Relaxed structures from a DFT study of interstitial H in amorphous In-Ga-Zn oxide (In:Ga:Zn = 3:1:2)

They can include metastable forms and reference structures, such as a clean host or a free molecule. Learned potentials proposed many of the starting structures, and made any amorphous part.

A periodic cell (Ga12HIn36O96Zn24, charge +1), relaxed in r2SCAN:
169
Lattice="12.9333 0 0 0 12.9333 0 0 0 12.9333" pbc="T T T"
O 4.026 11.427 0.007
O 7.171 6.728 0.173
O 7.999 4.103 0.317
O 7.107 10.551 0.349
Ga 1.074 4.907 0.399
O 5.178 2.856 0.5
O 7.679 0.658 0.623
Zn 3.293 2.442 0.802
O 10.322 2.96 0.938
In 6.122 4.79 0.886
O 4.304 5.626 0.874
O 12.225 5.083 0.997
O 10.701 12.615 0.974
In 8.897 11.552 1.101
Zn 11.197 6.735 1.151
Zn 8.513 7.746 1.213
O 1.784 6.546 1.253
O 12.134 8.483 1.33
Zn 5.9 9.213 1.322
Ga 12.647 11.734 1.267
O 0.134 0.604 1.353
In 1.299 8.681 1.35
O 1.965 3.722 1.491
O 9.624 9.564 1.579
O 1.585 10.972 1.907
In 3.567 11.763 2.012
O 5.593 12.554 2.106
O 3.075 0.912 2.208
In 10.921 1.39 2.218
In 8.971 4.261 2.214
O 9.577 6.381 2.196
Ga 7.258 1.011 2.45
In 3.15 5.363 2.584
O 7.162 8.394 2.59
Ga 11.124 9.367 2.642
O 8.753 2.161 2.821
O 4.746 10.043 2.75
O 6.936 4.91 2.889
O 12.095 10.882 2.871
O 8.082 12.223 3.004
In 1.204 1.299 3.074
O 12.508 2.525 3.221
In 12.503 4.572 3.177
O 1.632 8.658 3.416
Zn 4.207 1.829 3.548
O 6.103 1.84 3.596
O 12.118 6.635 3.654
O 4.267 6.823 3.679
In 6.244 11.267 3.692
O 4.106 3.843 3.789
O 10.434 4.325 3.771
In 6.416 6.811 3.816
O 1.458 5.277 3.979
Zn 8.466 8.909 3.964
O 10.64 0.499 4.096
In 0.993 10.703 4.092
In 3.665 8.792 4.177
O 10.417 8.842 4.245
In 10.18 6.407 4.335
Zn 9.491 2.552 4.612
In 6.28 3.669 4.615
O 0.594 12.752 4.59
O 2.516 1.793 4.749
O 3.071 10.751 4.78
O 8.289 7.112 4.866
In 0.746 7.283 4.891
In 9.105 12.2 4.875
O 7.776 10.398 5.003
In 2.394 3.845 5.186
O 5.539 8.409 5.306
O 5.534 12.239 5.425
O 8.217 3.758 5.624
O 6.133 5.57 5.636
O 8.324 0.933 5.741
O 0.196 9.574 5.706
Zn 11.196 9.81 5.72
In 11.823 0.629 5.809
O 2.557 7.655 5.934
Zn 1.825 0.462 5.987
O 10.811 2.5 6.127
In 4.405 6.65 6.138
Ga 4.12 11.341 6.184
O 5.582 2.569 6.325
O 0.639 3.605 6.322
O 10.624 11.679 6.289
O 10.299 5.831 6.455
O 3.52 4.802 6.611
In 8.076 5.7 6.601
In 6.522 0.761 6.718
In 6.858 9.243 6.691
O 12.839 6.606 6.787
In 11.796 4.388 6.906
O 2.891 12.309 7.12
O 0.343 0.811 7.361
In 9.103 2.676 7.374
Ga 4.517 3.507 7.43
O 4.916 10.217 7.461
O 7.615 7.519 7.649
O 10.997 9.206 7.582
Zn 1.557 7.053 7.715
Zn 11.163 7.248 7.712
Zn 0.214 9.832 7.655
O 3.214 2.26 7.846
Zn 1.24 2.569 7.798
O 7.801 10.628 7.983
O 4.501 7.369 8.122
In 9.953 10.898 8.233
O 7.757 1.486 8.323
O 5.351 0.023 8.388
Ga 3.604 0.536 8.368
O 8.447 4.468 8.366
O 10.981 3.299 8.662
O 1.61 8.8 8.7
In 3.639 9.175 8.825
O 5.201 4.467 8.863
O 2.299 5.792 8.973
O 12.777 11.011 9.121
Zn 0.481 12.795 9.137
Ga 4.11 5.958 9.227
In 6.117 11.142 9.181
O 9.985 6.885 9.266
Ga 8.232 7.364 9.367
Zn 10.152 4.863 9.482
O 0.952 3.26 9.573
O 12.286 5.742 9.594
O 9.906 12.38 9.57
O 2.34 0.54 9.701
Zn 7.054 4.211 9.703
H 4.451 3.679 10
Ga 0.969 5.092 10.034
In 8.227 0.758 10.143
Zn 12.04 2.526 10.104
O 5.092 9.626 10.258
O 7.398 6.043 10.434
O 7.734 8.706 10.531
O 2.619 10.778 10.548
Zn 2.337 2.408 10.568
In 0.781 9.799 10.675
O 12.557 0.721 10.774
O 4.059 3.23 10.79
Zn 11.264 6.887 10.826
O 7.121 12.001 10.819
O 7.078 2.634 10.915
O 4.443 6.607 10.88
O 12.113 8.595 10.983
O 9.715 1.412 11.432
Zn 7.977 10.333 11.414
O 4.958 0.589 11.527
O 10.222 4.875 11.467
In 6.155 7.65 11.452
In 3.045 12.619 11.5
In 10.908 12.556 11.488
Ga 5.437 2.342 11.684
O 1.694 5.41 11.707
Zn 3.776 9.772 11.889
O 12.703 3.212 11.974
O 9.683 10.904 12.047
Zn 8.592 5.761 12.089
O 2.29 1.474 12.317
O 2.039 8.716 12.336
Zn 0.365 1.454 12.546
In 3.191 6.843 12.511
O 10.09 7.394 12.536
In 10.987 9.348 12.528
O 12.495 11.02 12.482
Zn 8.576 2.307 12.708
Ga 11.227 3.955 12.673
O 4.801 8.441 12.896
In 6.034 12.344 12.865

A periodic cell (Ga12HIn36O96Zn24, charge +1), relaxed in HSE06:
169
Lattice="12.9333 0 0 0 12.9333 0 0 0 12.9333" pbc="T T T"
O 4.052 11.436 0.018
O 7.194 6.681 0.171
O 7.971 4.052 0.351
Ga 1.112 4.977 0.442
O 7.108 10.567 0.354
O 5.148 2.881 0.486
O 7.659 0.65 0.644
Zn 3.264 2.443 0.797
O 10.327 2.973 0.944
In 6.114 4.763 0.923
O 4.338 5.673 0.904
O 12.251 5.085 0.991
Zn 11.227 6.748 1.137
In 8.876 11.551 1.104
O 10.64 12.644 1.089
Zn 8.537 7.711 1.201
O 1.819 6.584 1.274
O 12.168 8.493 1.339
Zn 5.911 9.217 1.335
Ga 12.421 11.814 1.278
O 0.115 0.606 1.352
In 1.331 8.733 1.372
O 1.991 3.765 1.497
O 9.651 9.576 1.566
O 1.68 10.912 1.977
In 3.59 11.753 2.015
O 5.587 12.551 2.129
O 3.062 0.906 2.209
In 8.972 4.251 2.22
O 9.608 6.355 2.177
In 10.898 1.445 2.266
Ga 7.256 1.007 2.465
In 3.168 5.376 2.594
O 7.186 8.353 2.574
Ga 11.139 9.36 2.638
O 8.757 2.158 2.826
O 4.785 10.035 2.783
O 6.946 4.907 2.903
O 12.119 10.87 2.868
O 8.071 12.216 3.009
In 1.192 1.261 3.073
O 12.531 2.532 3.205
In 12.503 4.569 3.174
O 1.646 8.623 3.444
Zn 4.195 1.846 3.531
O 6.098 1.869 3.575
O 12.122 6.609 3.683
O 4.281 6.819 3.699
In 6.243 11.28 3.713
O 4.106 3.853 3.796
O 10.436 4.312 3.768
In 6.425 6.805 3.821
O 1.46 5.271 3.969
Zn 8.469 8.897 3.959
O 10.645 0.506 4.117
In 1.029 10.698 4.076
In 3.676 8.785 4.186
O 10.422 8.84 4.229
In 10.183 6.387 4.317
In 6.276 3.671 4.624
O 0.594 12.741 4.591
O 2.492 1.807 4.734
Zn 9.434 2.506 4.651
O 3.088 10.718 4.808
O 8.306 7.087 4.853
In 0.764 7.259 4.892
In 9.104 12.197 4.856
O 7.775 10.386 4.995
In 2.381 3.843 5.169
O 5.55 8.382 5.309
O 5.537 12.249 5.431
O 6.144 5.565 5.633
O 8.291 0.91 5.697
O 8.207 3.75 5.653
O 0.208 9.613 5.695
Zn 11.213 9.813 5.702
In 11.818 0.61 5.82
O 2.564 7.628 5.945
Zn 1.824 0.47 5.981
O 10.788 2.471 6.148
In 4.404 6.623 6.118
Ga 4.128 11.348 6.185
O 5.589 2.574 6.331
O 0.631 3.638 6.319
O 10.602 11.681 6.269
O 10.303 5.814 6.439
O 3.511 4.787 6.591
In 8.08 5.699 6.597
In 6.526 0.775 6.712
In 6.857 9.224 6.678
O 12.833 6.64 6.79
In 11.764 4.357 6.852
O 2.903 12.323 7.109
O 0.343 0.83 7.345
In 9.112 2.713 7.412
Ga 4.504 3.504 7.419
O 4.925 10.205 7.432
O 7.635 7.516 7.64
O 10.969 9.221 7.555
Zn 0.255 9.863 7.625
Zn 1.553 7.049 7.717
Zn 11.135 7.266 7.676
O 3.209 2.255 7.822
Zn 1.24 2.596 7.791
O 7.771 10.601 7.973
O 4.522 7.321 8.102
In 9.896 10.881 8.173
O 7.801 1.461 8.3
O 5.358 0.024 8.367
Ga 3.612 0.542 8.359
O 8.46 4.492 8.371
O 10.995 3.338 8.644
O 1.653 8.819 8.694
In 3.679 9.116 8.758
O 5.182 4.454 8.858
O 2.293 5.807 8.995
O 12.824 11.016 9.096
Zn 0.521 12.8 9.126
Ga 4.105 5.945 9.238
In 6.096 11.142 9.16
O 9.988 6.914 9.265
Ga 8.225 7.362 9.368
Zn 10.207 4.902 9.505
O 9.862 12.332 9.526
O 0.969 3.284 9.57
O 2.374 0.547 9.705
Zn 7.047 4.207 9.681
O 12.283 5.751 9.706
H 4.453 3.66 9.987
In 8.192 0.738 10.135
Zn 12.059 2.546 10.087
Ga 0.978 5.104 10.074
O 5.025 9.677 10.209
O 7.393 6.035 10.425
O 7.686 8.698 10.528
Zn 2.339 2.405 10.565
In 0.807 9.796 10.633
O 2.56 10.837 10.643
O 12.533 0.71 10.733
O 4.065 3.217 10.775
Zn 11.266 6.969 10.828
O 7.092 11.99 10.796
O 7.063 2.622 10.888
O 4.441 6.624 10.877
O 12.117 8.677 10.987
O 9.671 1.324 11.438
Zn 7.963 10.332 11.412
In 10.895 12.513 11.379
O 10.18 4.83 11.488
In 6.173 7.599 11.48
In 3.048 12.641 11.533
O 4.959 0.598 11.562
Ga 5.438 2.349 11.685
O 1.723 5.413 11.735
O 12.656 3.176 11.939
Zn 3.777 9.789 11.88
Zn 8.557 5.677 12.085
O 9.664 10.922 12.056
O 2.261 1.477 12.315
O 2.063 8.708 12.357
Zn 0.333 1.432 12.525
In 3.217 6.867 12.529
O 10.138 7.424 12.529
In 10.993 9.381 12.548
O 12.403 11.085 12.513
Zn 8.597 2.271 12.728
Ga 11.239 3.964 12.679
O 4.842 8.457 12.873
In 6.03 12.347 12.881

A periodic cell (Ga12In36O96Zn24), relaxed in r2SCAN:
168
Lattice="12.9333 0 0 0 12.9333 0 0 0 12.9333" pbc="T T T"
O 4.822 8.473 0.007
O 7.14 6.732 0.212
O 8.017 4.125 0.276
O 7.095 10.6 0.324
Ga 1.097 4.937 0.503
O 7.668 0.714 0.642
Zn 3.324 2.512 0.641
In 6.109 4.8 0.772
O 10.293 2.976 0.933
O 10.713 12.632 0.905
O 4.308 5.652 1.003
O 12.243 5.061 1.069
In 8.907 11.552 1.087
Zn 11.183 6.699 1.227
Ga 12.72 11.701 1.249
O 0.206 0.564 1.262
O 1.793 6.55 1.329
Zn 8.515 7.746 1.262
O 12.122 8.44 1.381
In 1.286 8.675 1.4
Zn 5.93 9.262 1.354
O 2.008 3.699 1.521
O 9.633 9.598 1.608
O 1.631 10.957 1.911
In 3.581 11.809 1.992
O 3.102 0.985 2.089
O 5.592 12.588 2.112
In 10.859 1.374 2.208
In 8.917 4.254 2.239
O 9.557 6.362 2.261
Ga 7.251 1 2.506
O 7.165 8.399 2.623
In 3.149 5.338 2.697
Ga 11.12 9.378 2.668
O 8.767 2.134 2.814
O 4.739 10.066 2.763
O 12.154 10.855 2.84
O 6.885 4.877 2.859
In 1.211 1.328 2.98
O 8.052 12.175 2.954
O 12.46 2.471 3.164
In 12.478 4.503 3.342
Zn 4.146 1.911 3.493
O 6.044 1.965 3.495
O 1.62 8.651 3.47
O 12.12 6.578 3.743
O 4.263 6.839 3.717
In 6.222 11.28 3.715
O 10.383 4.29 3.799
In 6.404 6.776 3.803
O 4.102 3.88 3.941
O 10.68 0.264 3.962
Zn 8.457 8.891 4.026
O 1.469 5.209 4.081
In 1.017 10.711 4.117
In 3.682 8.787 4.225
O 10.419 8.854 4.273
In 10.171 6.351 4.392
O 0.636 12.763 4.536
O 2.443 1.84 4.645
Zn 9.376 2.508 4.646
In 6.203 3.667 4.742
O 3.074 10.721 4.818
In 9.068 12.177 4.836
O 8.288 7.088 4.885
In 0.781 7.24 4.921
O 7.741 10.389 5.031
O 8.077 0.915 5.376
In 2.428 3.807 5.402
O 5.528 8.4 5.369
O 5.489 12.272 5.409
O 6.137 5.614 5.637
In 11.807 0.549 5.708
O 8.188 3.774 5.677
Zn 11.193 9.868 5.722
O 0.186 9.664 5.759
Zn 1.854 0.509 5.957
O 2.569 7.627 5.976
O 10.704 2.262 6.062
Ga 4.106 11.375 6.207
In 4.423 6.63 6.257
O 10.549 11.695 6.287
O 0.516 3.736 6.381
O 5.554 2.65 6.545
O 10.318 5.875 6.536
In 8.049 5.713 6.636
In 6.515 0.825 6.688
In 6.812 9.267 6.748
O 3.533 4.803 6.803
O 12.852 6.817 6.875
O 2.874 12.331 7.12
O 0.273 0.723 7.312
O 2.972 2.204 7.417
In 9.237 2.757 7.406
In 12.051 4.828 7.39
O 4.911 10.282 7.507
Zn 10.979 7.421 7.628
O 10.931 9.308 7.596
Zn 1.018 2.487 7.749
O 7.668 7.556 7.686
Zn 0.214 9.866 7.693
Ga 4.437 3.458 7.806
Zn 1.637 7.128 7.785
O 7.758 10.661 8.021
O 8.03 1.276 8.13
O 4.466 7.506 8.2
In 9.87 10.986 8.219
O 5.336 0.108 8.346
Ga 3.586 0.68 8.303
O 8.454 4.477 8.39
O 10.991 3.361 8.704
O 5.403 4.793 8.725
O 1.605 8.852 8.755
In 3.622 9.31 8.911
O 2.365 5.879 9.086
Zn 0.456 12.749 9.104
O 12.751 10.967 9.21
In 6.087 11.266 9.197
Ga 4.192 6.044 9.293
O 10.032 6.878 9.291
O 12.424 5.676 9.445
Ga 8.278 7.404 9.408
O 0.961 3.254 9.541
O 2.295 0.481 9.61
Zn 9.99 4.828 9.572
O 9.949 12.396 9.614
O 4.213 2.625 9.689
Zn 7.007 4.315 9.702
In 8.295 0.818 10.082
Zn 12.02 2.518 10.141
Ga 1.077 5.053 10.086
O 5.136 9.718 10.317
Zn 2.424 2.38 10.385
O 7.5 6.078 10.492
O 7.782 8.731 10.575
O 2.623 10.74 10.57
O 7.12 2.625 10.725
In 0.766 9.767 10.742
O 12.559 0.701 10.761
Zn 11.373 6.782 10.759
O 7.173 12.083 10.806
O 4.52 6.569 10.996
O 12.179 8.44 11.118
Ga 5.35 2.34 11.156
O 4.971 0.567 11.445
O 9.75 1.476 11.415
Zn 7.976 10.402 11.386
In 3.064 12.633 11.415
O 10.377 5.012 11.495
In 6.194 7.705 11.498
In 10.914 12.566 11.524
O 1.722 5.38 11.782
O 12.686 3.202 11.954
Zn 3.793 9.8 11.951
O 9.709 10.874 12.04
Zn 8.656 5.839 12.15
O 2.332 1.551 12.162
O 2.065 8.708 12.397
Zn 0.418 1.457 12.483
O 12.523 10.934 12.493
In 3.235 6.855 12.603
In 10.965 9.291 12.558
Zn 8.572 2.309 12.705
Ga 11.264 3.964 12.727
O 9.984 7.411 12.676
O 5.009 3.115 12.817
O 4.024 11.495 12.922
In 6.045 12.424 12.853

A periodic cell (Ga12In36O96Zn24), relaxed in HSE06:
168
Lattice="12.9333 0 0 0 12.9333 0 0 0 12.9333" pbc="T T T"
O 4.869 8.479 0.003
O 4.057 11.506 0.003
O 7.149 6.695 0.214
O 8.009 4.113 0.285
O 7.118 10.629 0.322
Ga 1.113 4.926 0.501
O 7.602 0.768 0.639
Zn 3.312 2.486 0.624
In 6.112 4.773 0.776
O 10.559 12.767 0.8
O 10.291 2.995 0.939
O 4.326 5.646 0.994
O 12.259 5.065 1.061
In 8.912 11.549 1.084
Zn 11.184 6.7 1.228
O 0.202 0.496 1.269
O 1.817 6.516 1.344
Zn 8.528 7.715 1.265
Ga 0.027 11.607 1.264
O 12.137 8.421 1.421
In 1.292 8.598 1.438
Zn 5.951 9.28 1.367
O 2.034 3.701 1.504
O 9.68 9.636 1.609
O 1.727 10.93 1.955
In 3.635 11.818 1.998
O 3.09 0.968 2.111
O 5.606 12.594 2.129
In 10.841 1.36 2.196
In 8.914 4.241 2.241
O 9.571 6.333 2.264
Ga 7.24 1.01 2.504
O 7.193 8.38 2.614
In 3.173 5.322 2.688
Ga 11.151 9.41 2.679
O 8.765 2.132 2.812
O 4.775 10.078 2.793
O 12.235 10.848 2.824
O 6.888 4.877 2.857
O 8.054 12.178 2.94
In 1.195 1.292 2.989
O 12.466 2.464 3.089
In 12.465 4.481 3.315
Zn 4.129 1.925 3.501
O 6.032 1.992 3.478
O 1.618 8.632 3.498
O 4.281 6.848 3.679
In 6.236 11.306 3.735
O 10.385 4.275 3.796
O 12.124 6.536 3.77
In 6.414 6.771 3.795
O 10.693 0.244 3.947
O 4.097 3.889 3.95
Zn 8.474 8.885 4.031
O 1.466 5.178 4.054
In 3.701 8.775 4.228
In 1.046 10.702 4.162
O 10.437 8.886 4.27
In 10.178 6.32 4.388
O 0.642 12.758 4.549
O 2.409 1.861 4.639
Zn 9.348 2.489 4.652
In 6.198 3.669 4.744
O 3.085 10.681 4.847
In 9.067 12.188 4.814
O 8.307 7.069 4.871
In 0.813 7.162 4.905
O 7.741 10.387 5.022
O 8.03 0.888 5.335
In 2.413 3.811 5.397
O 5.534 8.376 5.374
O 5.481 12.277 5.412
O 6.145 5.614 5.627
In 11.794 0.519 5.712
O 8.182 3.775 5.683
Zn 11.194 9.879 5.746
O 0.181 9.757 5.806
Zn 1.846 0.532 5.974
O 2.581 7.584 5.954
O 10.669 2.203 6.061
Ga 4.107 11.379 6.216
In 4.436 6.617 6.258
O 10.514 11.713 6.284
O 0.513 3.776 6.401
O 5.538 2.65 6.536
O 10.327 5.885 6.536
In 8.056 5.721 6.622
In 6.509 0.84 6.679
In 6.804 9.267 6.741
O 3.536 4.797 6.78
O 12.858 6.848 6.861
O 2.887 12.351 7.115
O 0.252 0.731 7.315
O 2.949 2.202 7.411
In 9.254 2.785 7.409
In 12.067 4.879 7.403
O 4.91 10.274 7.495
Zn 10.952 7.453 7.617
O 10.87 9.334 7.603
Zn 0.994 2.501 7.75
O 7.667 7.557 7.676
Zn 0.265 9.914 7.715
Ga 4.413 3.451 7.793
Zn 1.642 7.152 7.781
O 7.732 10.655 8.013
O 8.035 1.304 8.095
O 4.46 7.492 8.189
In 9.824 11.009 8.202
O 5.336 0.107 8.327
Ga 3.586 0.697 8.314
O 8.455 4.497 8.375
O 10.995 3.398 8.688
O 5.355 4.769 8.751
O 1.644 8.87 8.758
In 3.644 9.297 8.904
O 2.357 5.874 9.073
Zn 0.436 12.754 9.122
O 12.768 10.961 9.241
In 6.08 11.279 9.187
Ga 4.175 6.047 9.295
O 10.023 6.903 9.296
O 12.433 5.694 9.44
Ga 8.264 7.415 9.404
O 2.294 0.454 9.613
O 0.947 3.257 9.553
Zn 9.99 4.855 9.566
O 9.896 12.399 9.606
O 4.182 2.576 9.667
Zn 6.997 4.323 9.673
In 8.247 0.843 10.046
Ga 1.079 5.057 10.084
Zn 11.996 2.529 10.153
O 5.093 9.789 10.295
Zn 2.393 2.346 10.386
O 7.507 6.078 10.486
O 7.726 8.736 10.562
O 7.073 2.626 10.672
Zn 11.379 6.809 10.743
O 2.583 10.74 10.655
O 12.505 0.69 10.771
In 0.755 9.782 10.781
O 7.174 12.091 10.787
O 4.507 6.614 10.982
Ga 5.326 2.332 11.137
O 12.21 8.434 11.171
O 9.704 1.541 11.339
O 4.967 0.561 11.445
Zn 7.994 10.41 11.376
In 3.077 12.619 11.418
O 10.393 5.027 11.498
In 6.213 7.665 11.526
In 10.82 12.63 11.525
O 1.716 5.386 11.78
O 12.668 3.176 11.972
Zn 3.801 9.8 11.977
O 9.742 10.857 12.018
O 2.308 1.509 12.163
Zn 8.662 5.819 12.15
Zn 0.39 1.419 12.49
O 2.1 8.678 12.467
In 3.254 6.85 12.612
In 10.99 9.302 12.592
O 12.583 10.868 12.56
Zn 8.587 2.297 12.721
Ga 11.266 3.974 12.734
O 9.979 7.435 12.699
O 4.984 3.124 12.785
In 6.057 12.436 12.846

A periodic cell (Ga12HIn36O96Zn24, charge +1), relaxed in r2SCAN:
169
Lattice="12.9333 0 0 0 12.9333 0 0 0 12.9333" pbc="T T T"
O 4.038 11.43 0.007
O 7.102 6.727 0.149
O 8.037 4.166 0.276
Ga 1.061 4.958 0.39
O 7.106 10.565 0.363
O 5.186 2.874 0.506
O 7.676 0.693 0.623
Zn 3.292 2.464 0.803
O 4.273 5.608 0.848
O 10.319 2.994 0.914
In 6.126 4.828 0.85
O 10.695 12.63 0.949
O 12.213 5.136 0.994
In 8.898 11.551 1.149
O 1.781 6.575 1.245
Zn 11.144 6.766 1.22
Zn 8.458 7.755 1.224
O 0.135 0.595 1.346
O 12.085 8.528 1.336
In 1.271 8.695 1.346
Zn 5.872 9.219 1.309
Ga 12.68 11.719 1.254
O 1.952 3.752 1.458
O 9.494 9.647 1.905
O 1.591 10.979 1.89
In 3.57 11.782 2.009
O 5.586 12.57 2.1
O 3.067 0.932 2.218
In 10.912 1.407 2.196
In 8.954 4.286 2.213
O 9.526 6.39 2.25
Ga 7.262 1.054 2.451
In 3.151 5.363 2.58
O 7.107 8.381 2.566
Ga 11.132 9.406 2.699
O 4.737 10.061 2.742
O 8.763 2.197 2.822
O 6.914 4.916 2.868
O 12.117 10.917 2.878
O 8.068 12.286 3.014
In 1.192 1.301 3.078
O 12.505 2.538 3.187
In 12.496 4.581 3.18
O 1.614 8.681 3.412
Zn 4.192 1.855 3.559
O 6.092 1.855 3.595
O 12.118 6.643 3.606
O 4.263 6.828 3.673
In 6.248 11.283 3.68
O 4.085 3.853 3.803
O 10.438 4.343 3.757
In 6.429 6.825 3.816
Zn 8.535 8.967 3.832
O 1.454 5.283 3.977
O 10.643 0.539 4.092
In 1.003 10.729 4.101
In 3.665 8.801 4.163
O 10.501 8.81 4.317
In 10.192 6.43 4.36
Zn 9.582 2.632 4.606
In 6.288 3.677 4.611
O 0.586 12.773 4.597
O 2.487 1.816 4.768
O 3.081 10.763 4.772
O 8.295 7.172 4.86
In 0.746 7.289 4.858
In 9.105 12.238 4.868
O 7.803 10.403 4.954
In 2.368 3.865 5.212
O 5.533 8.42 5.294
O 5.546 12.238 5.427
O 8.231 3.781 5.596
O 6.141 5.583 5.624
O 0.223 9.65 5.742
Zn 11.223 9.872 5.741
In 11.816 0.67 5.823
O 8.331 0.951 5.772
O 2.555 7.659 5.919
Zn 1.825 0.452 5.992
In 4.403 6.656 6.116
O 10.845 2.533 6.17
Ga 4.134 11.336 6.183
O 5.597 2.57 6.325
O 10.617 11.725 6.299
O 0.641 3.683 6.413
O 10.302 5.84 6.473
O 3.543 4.801 6.609
In 8.081 5.717 6.578
In 6.901 9.243 6.631
In 6.525 0.756 6.733
O 12.824 6.708 6.743
O 2.901 12.304 7.115
In 11.881 4.531 7.179
In 9.101 2.663 7.343
O 0.346 0.786 7.382
Ga 4.524 3.498 7.428
O 4.929 10.212 7.456
Zn 11.082 7.333 7.604
O 7.654 7.542 7.639
O 10.988 9.262 7.603
Zn 1.546 7.063 7.698
Zn 0.245 9.862 7.675
Zn 1.248 2.529 7.796
O 3.228 2.251 7.868
O 7.795 10.648 7.942
O 4.523 7.369 8.103
In 9.915 10.939 8.22
O 7.754 1.495 8.336
O 8.387 4.455 8.335
O 5.358 0.007 8.399
Ga 3.612 0.519 8.373
O 1.625 8.788 8.718
O 10.89 3.277 8.752
In 3.657 9.168 8.812
O 5.196 4.458 8.87
O 2.322 5.782 8.934
Ga 4.124 5.963 9.204
O 10.01 6.859 9.233
O 12.797 10.979 9.184
In 6.134 11.122 9.176
Zn 0.474 12.778 9.172
O 12.373 5.616 9.281
Ga 8.261 7.389 9.358
Zn 9.965 4.819 9.505
O 0.949 3.199 9.585
O 9.886 12.352 9.627
O 2.344 0.517 9.704
Zn 7.023 4.218 9.707
H 4.431 3.686 10.012
Ga 1.019 5.029 9.975
Zn 11.995 2.497 10.138
In 8.219 0.769 10.154
O 5.115 9.598 10.252
O 7.446 6.053 10.421
O 7.754 8.727 10.515
O 2.645 10.768 10.541
Zn 2.351 2.371 10.568
Zn 11.438 6.758 10.609
In 0.81 9.752 10.691
O 12.544 0.699 10.804
O 4.043 3.249 10.81
O 7.125 11.993 10.824
O 7.071 2.65 10.925
O 4.44 6.604 10.865
O 12.192 8.424 11.031
O 9.712 1.431 11.433
In 6.148 7.671 11.417
Zn 7.986 10.334 11.449
O 4.961 0.601 11.528
O 10.371 5.086 11.456
In 3.054 12.612 11.505
In 10.886 12.552 11.538
Ga 5.431 2.355 11.693
O 1.6 5.485 11.669
Zn 3.785 9.781 11.881
O 12.68 3.22 11.97
Zn 8.629 5.863 12.101
O 9.701 10.848 12.118
O 2.292 1.467 12.328
O 2.029 8.733 12.336
In 3.188 6.859 12.499
In 11.015 9.285 12.475
O 12.503 10.963 12.48
Zn 0.366 1.474 12.554
Zn 8.569 2.335 12.708
Ga 11.236 4.013 12.68
O 9.902 7.519 12.719
O 4.785 8.443 12.877
In 6.044 12.361 12.87
